Relaxed point defects in KNaPrNbO5 (P4/nmm)

Each is one defect in a periodic cell, named by the atoms that it adds and removes. Nearby atoms may have rearranged, and its site needn't be the most stable one. Unless it was free, the lattice is the bulk crystal's, which may come from another functional.

Ca in place of one K atom (CaK7Na8Nb8O40Pr8, charge -1), loosely relaxed in r2SCAN:
72
Lattice="-11.532 0 0 0 -11.532 0 -5.766 -5.766 8.2605" pbc="T T T"
K -1.437 -4.322 0.126
K -10.02 -1.386 0.107
K -4.37 -1.42 0.134
O -1.434 -7.339 0.223
O -1.431 -1.324 0.238
O -7.213 -7.083 0.264
O -7.18 -1.09 0.305
Ca -7.109 -10.431 0.768
Na -10.157 -10.06 1.977
Na -4.223 -10.059 1.981
Na -4.356 -4.36 2.013
Na -10.058 -4.349 2.013
Nb -12.969 -12.93 2.095
Nb -12.967 -7.244 2.076
Nb -7.209 -7.203 2.122
Nb -7.217 -13.107 2.274
O -5.818 -11.54 2.45
O -8.595 -11.564 2.484
O -8.534 -8.575 2.592
O -5.878 -8.584 2.558
O -11.631 -5.889 2.567
O -2.779 -5.892 2.563
O -11.628 -2.756 2.582
O -2.787 -2.756 2.566
O -11.635 -11.619 2.76
O -2.772 -11.619 2.753
O -11.639 -8.548 2.761
O -2.766 -8.548 2.76
O -8.532 -5.889 2.828
O -5.884 -5.895 2.826
O -8.586 -2.854 2.811
O -5.837 -2.858 2.762
Pr -12.981 -4.304 3.996
Pr -10.026 -12.941 4.134
Pr -4.407 -12.943 4.116
Pr -7.208 -10.282 4.129
Pr -10.086 -7.221 4.136
Pr -4.326 -7.221 4.134
Pr -12.972 -10.091 4.184
Pr -7.21 -4.325 4.279
O -14.508 -14.5 5.42
O -11.455 -14.507 5.427
O -14.492 -5.654 5.392
O -11.466 -5.653 5.388
O -8.753 -8.78 5.5
O -5.663 -8.778 5.489
O -14.525 -11.412 5.63
O -11.428 -11.413 5.638
O -8.774 -11.433 5.616
O -5.645 -11.429 5.614
O -14.508 -8.723 5.638
O -11.438 -8.728 5.644
O -5.613 -14.549 5.746
O -8.818 -5.664 5.738
O -5.613 -5.666 5.73
O -8.821 -14.551 5.783
Na -7.209 -12.982 6.216
Nb -10.09 -10.064 6.179
Nb -4.326 -10.063 6.173
Nb -15.73 -4.324 6.157
Nb -10.239 -4.329 6.168
Na -12.981 -13.017 6.261
Na -7.208 -7.263 6.26
Na -12.973 -7.109 6.321
O -15.449 -15.859 8.01
O -10.566 -15.864 8.021
K -7.195 -15.874 7.981
O -10.063 -10.06 8.037
O -15.873 -10.048 8.033
K -12.976 -10.05 8.126
K -15.833 -12.97 8.198
K -10.103 -12.964 8.205

Ca in place of one K atom (CaK7Na8Nb8O40Pr8, atomic moments summing to 0.6 μB), loosely relaxed in r2SCAN:
72
Lattice="-11.532 0 0 0 -11.532 0 -5.766 -5.766 8.2605" pbc="T T T"
K -1.441 -4.329 0.147
K -10.056 -1.407 0.069
K -4.341 -1.437 0.096
O -1.436 -7.336 0.227
O -1.43 -1.323 0.237
O -7.214 -7.084 0.266
O -7.19 -1.123 0.306
Ca -7.11 -10.392 0.753
Na -10.15 -10.069 1.983
Na -4.229 -10.067 1.988
Na -4.361 -4.352 2.011
Na -10.056 -4.346 2.01
Nb -12.969 -12.931 2.089
Nb -12.969 -7.247 2.079
Nb -7.21 -7.189 2.12
Nb -7.217 -1.554 2.228
O -8.564 -11.579 2.532
O -5.851 -11.554 2.489
O -8.529 -8.572 2.596
O -5.886 -8.584 2.557
O -11.632 -5.893 2.577
O -2.78 -5.894 2.572
O -11.629 -2.754 2.589
O -2.785 -2.754 2.574
O -11.635 -11.622 2.763
O -2.771 -11.622 2.759
O -11.638 -8.552 2.763
O -2.768 -8.551 2.766
O -8.532 -5.886 2.835
O -5.884 -5.893 2.834
O -8.574 -2.833 2.818
O -5.845 -2.83 2.785
Pr -12.977 -4.312 3.995
Pr -10.071 -12.955 4.134
Pr -4.356 -12.954 4.12
Pr -7.21 -10.187 4.142
Pr -10.094 -7.217 4.136
Pr -4.318 -7.216 4.133
Pr -12.969 -10.089 4.18
Pr -7.211 -4.339 4.279
O -14.501 -14.507 5.414
O -11.458 -14.513 5.426
O -14.491 -5.654 5.401
O -11.464 -5.653 5.4
O -5.653 -11.425 5.546
O -8.751 -8.77 5.499
O -5.664 -8.768 5.485
O -14.529 -11.419 5.627
O -11.423 -11.421 5.636
O -8.764 -11.427 5.555
O -14.516 -8.736 5.644
O -11.431 -8.739 5.646
O -5.604 -14.541 5.731
O -8.82 -5.654 5.739
O -5.607 -5.655 5.732
O -8.825 -14.544 5.763
Na -7.208 -12.97 6.24
Nb -10.082 -10.075 6.175
Nb -4.333 -10.073 6.168
Nb -15.719 -4.325 6.169
Nb -10.242 -4.329 6.177
Na -12.982 -13.027 6.273
Na -7.207 -7.245 6.269
Na -12.973 -7.122 6.308
O -15.415 -15.862 8.018
O -10.593 -15.872 8.029
K -7.191 -15.865 7.992
O -15.899 -10.068 8.023
O -10.049 -10.074 8.029
K -12.977 -10.067 8.084
K -15.841 -12.975 8.223
K -10.099 -12.967 8.225
